Relaxed structures from a DFT study of the aqueous cleavage of the Ge-N bond of Ge(OH)3-NH2 (a cluster model of the oxidised surface of a nitride of Ge) by H3PO4; 3 further explicit waters

They can include metastable forms and fragments. Learned potentials proposed many of the starting structures.

The reactants' complex (1 Ge, 14 H, 1 N, 10 O and 1 P atoms, singlet), relaxed in B3LYP-D4 in a continuum of water:
27
pbc="F F F"
O 0.709 -1.849 -2.91
Ge -0.26 -1.17 -1.605
O -1.793 -2.014 -1.665
O -0.304 0.587 -1.72
N 0.559 -1.592 0.092
O 0.62 1.497 2.266
P -0.868 1.17 1.797
O -1.736 1.89 2.936
O -1.146 -0.307 1.928
O -1.143 1.783 0.449
O -3.166 -1.451 0.544
O 2.461 0.453 0.65
O 2.221 1.73 -1.718
H 1.514 -1.336 -3.093
H -2.359 -1.807 -0.862
H -0.659 1.043 -0.887
H 0.774 -2.591 0.178
H 1.428 -1.034 0.239
H 1.334 1.131 1.663
H -1.718 2.862 2.902
H -0.094 -1.306 0.862
H -3.859 -0.789 0.395
H -2.475 -0.987 1.088
H 3.368 0.402 0.989
H 2.508 0.947 -0.212
H 1.323 1.351 -1.86
H 2.761 1.385 -2.446

The products' complex (1 Ge, 14 H, 1 N, 10 O and 1 P atoms, singlet), relaxed in B3LYP-D4 in a continuum of water:
27
pbc="F F F"
O -2.086 -1.973 -2.346
Ge -1 -1.203 -1.181
O 0.389 -2.244 -0.903
O -1.958 -0.976 0.282
N 1.286 0.346 1.875
O 0.096 2.014 -0.063
P 0.428 1.587 -1.471
O -0.003 2.725 -2.517
O 1.855 1.254 -1.774
O -0.531 0.377 -1.891
O -0.714 -1.496 2.682
O -2.43 1.593 0.743
O 2.643 -0.871 -0.338
H -1.627 -2.279 -3.146
H 1.23 -1.758 -0.678
H -2.2 -0.016 0.459
H 1.97 -0.163 1.285
H 0.591 -0.333 2.259
H 0.803 1.036 1.256
H -0.896 3.08 -2.372
H -0.396 -2.411 2.719
H 1.769 0.829 2.637
H -1.192 -1.425 1.821
H -2.505 1.783 1.691
H -1.505 1.857 0.492
H 2.492 -0.08 -0.923
H 3.493 -1.255 -0.599

An intermediate (1 Ge, 14 H, 1 N, 10 O and 1 P atoms, singlet), relaxed in B3LYP-D4 in a continuum of water:
27
pbc="F F F"
O 0.09 2.818 -0.003
Ge -0.922 1.387 -0.333
O -2.224 0.855 0.78
O -0.709 0.477 -1.878
N -2.301 2.659 -1.155
O 2.607 -0.733 0.01
P 1.769 0.186 0.978
O 1.863 -0.523 2.377
O 0.297 0.112 0.484
O 2.277 1.585 1.085
O 1.071 -2.998 2.355
O 1.613 -0.838 -2.375
O -0.612 -2.529 0.266
H 0.943 2.551 0.416
H -1.884 0.192 1.401
H -1.192 0.844 -2.635
H -1.908 3.209 -1.927
H -3.125 2.166 -1.513
H 2.244 -0.792 -0.943
H -1.56 -2.561 0.464
H -0.383 -1.574 0.269
H 0.588 -3.236 3.162
H 1.567 -1.497 2.4
H 1.394 -1.749 -2.623
H 0.741 -0.383 -2.251
H -2.629 3.324 -0.448
H 0.386 -2.952 1.639

An intermediate (1 Ge, 14 H, 1 N, 10 O and 1 P atoms, singlet), relaxed in B3LYP-D4 in a continuum of water:
27
pbc="F F F"
O 1.966 -0.155 -0.94
Ge 0.283 -1.184 -0.547
O -0.409 -0.766 -2.136
O 1.255 -2.652 -0.259
N -1.39 -2.217 -0.144
O -1.642 1.297 2.077
P -0.322 1.354 1.173
O 0.777 1.934 2.017
O -0.629 2.023 -0.141
O -0.009 -0.195 0.929
O -3.406 -0.156 0.615
O 1.254 2.106 -2.007
O 3.09 0.721 1.259
H 2.456 0.103 -0.089
H 0.147 -0.185 -2.677
H 2.196 -2.503 -0.439
H -1.277 -2.781 0.705
H -1.652 -2.853 -0.903
H -2.177 -1.566 0.024
H 3.316 0.034 1.905
H 1.87 2.836 -1.845
H -4.211 -0.483 1.048
H -2.379 0.817 1.612
H 0.534 2.197 -1.319
H 1.789 0.729 -1.409
H 2.294 1.185 1.634
H -3.723 0.361 -0.143
